Relaxed structures: La2S2Te

In La2S2Te, every La atom was replaced by Sc, Y or Lu. Each began in the structure of La2S2Te, and the atoms and the lattice relaxed within its symmetry.

La2S2Te (P-3m1), relaxed in r2SCAN (our DFT code):
{"group": "P-3m1", "cell": {"a": 4.74, "c": 7.852}, "sites": [["La", "2d", "1/3", "2/3", 0.2668], ["S", "2d", "1/3", "2/3", 0.6362], ["Te", "1a", 0, 0, 0]]}

La2S2Te (P-3m1), relaxed in r2SCAN+D3(BJ)+SOC (our DFT code):
{"group": "P-3m1", "cell": {"a": 4.717, "c": 7.797}, "sites": [["La", "2d", "1/3", "2/3", 0.2659], ["S", "2d", "1/3", "2/3", 0.6365], ["Te", "1a", 0, 0, 0]]}

La2S2Te (P-3m1), relaxed in optB88-vdW (CP2K):
{"group": "P-3m1", "cell": {"a": 4.747, "c": 7.863}, "sites": [["La", "2d", "1/3", "2/3", 0.266], ["S", "2d", "1/3", "2/3", 0.6362], ["Te", "1a", 0, 0, 0]]}

Sc2S2Te (P-3m1), relaxed in LDA (GPAW):
{"group": "P-3m1", "cell": {"a": 4.137, "c": 7.215}, "sites": [["S", "2d", "1/3", "2/3", 0.6326], ["Sc", "2d", "1/3", "2/3", 0.2694], ["Te", "1a", 0, 0, 0]]}

Sc2S2Te (P-3m1), relaxed in r2SCAN+D3(BJ)+SOC (our DFT code):
{"group": "P-3m1", "cell": {"a": 4.204, "c": 7.362}, "sites": [["S", "2d", "1/3", "2/3", 0.6336], ["Sc", "2d", "1/3", "2/3", 0.2705], ["Te", "1a", 0, 0, 0]]}

Sc2S2Te (P-3m1), relaxed in optB88-vdW (CP2K):
{"group": "P-3m1", "cell": {"a": 4.228, "c": 7.402}, "sites": [["S", "2d", "1/3", "2/3", 0.6336], ["Sc", "2d", "1/3", "2/3", 0.2718], ["Te", "1a", 0, 0, 0]]}

Y2S2Te (P-3m1), relaxed in r2SCAN+D3(BJ)+SOC (our DFT code):
{"group": "P-3m1", "cell": {"a": 4.456, "c": 7.621}, "sites": [["S", "2d", "1/3", "2/3", 0.6343], ["Te", "1a", 0, 0, 0], ["Y", "2d", "1/3", "2/3", 0.2679]]}

Y2S2Te (P-3m1), relaxed in optB88-vdW (CP2K):
{"group": "P-3m1", "cell": {"a": 4.471, "c": 7.65}, "sites": [["S", "2d", "1/3", "2/3", 0.6342], ["Te", "1a", 0, 0, 0], ["Y", "2d", "1/3", "2/3", 0.2688]]}

Lu2S2Te (P-3m1), relaxed in r2SCAN+D3(BJ)+SOC (our DFT code):
{"group": "P-3m1", "cell": {"a": 4.344, "c": 7.557}, "sites": [["Lu", "2d", "1/3", "2/3", 0.268], ["S", "2d", "1/3", "2/3", 0.6335], ["Te", "1a", 0, 0, 0]]}

Lu2S2Te (P-3m1), relaxed in optB88-vdW (CP2K):
{"group": "P-3m1", "cell": {"a": 4.373, "c": 7.631}, "sites": [["Lu", "2d", "1/3", "2/3", 0.2708], ["S", "2d", "1/3", "2/3", 0.6331], ["Te", "1a", 0, 0, 0]]}

Lu2S2Te (P-3m1), held on the lattice of La2S2Te, relaxed in r2SCAN (our DFT code):
{"group": "P-3m1", "cell": {"a": 4.739, "c": 7.852}, "sites": [["Lu", "2d", "1/3", "2/3", 0.2845], ["S", "2d", "1/3", "2/3", 0.6343], ["Te", "1a", 0, 0, 0]]}

Lu2S2Te (P-3m1), held on the lattice of La2S2Te, relaxed in PBEsol (our DFT code):
{"group": "P-3m1", "cell": {"a": 4.682, "c": 7.672}, "sites": [["Lu", "2d", "1/3", "2/3", 0.2823], ["S", "2d", "1/3", "2/3", 0.6364], ["Te", "1a", 0, 0, 0]]}

Lu2S2Te (P-3m1), held on the lattice of La2S2Te, relaxed in LDA (GPAW):
{"group": "P-3m1", "cell": {"a": 4.649, "c": 7.595}, "sites": [["Lu", "2d", "1/3", "2/3", 0.2819], ["S", "2d", "1/3", "2/3", 0.6369], ["Te", "1a", 0, 0, 0]]}

Lu2S2Te (P-3m1), held on the lattice of La2S2Te, relaxed in r2SCAN+D3(BJ)+SOC (our DFT code):
{"group": "P-3m1", "cell": {"a": 4.717, "c": 7.796}, "sites": [["Lu", "2d", "1/3", "2/3", 0.2834], ["S", "2d", "1/3", "2/3", 0.6349], ["Te", "1a", 0, 0, 0]]}
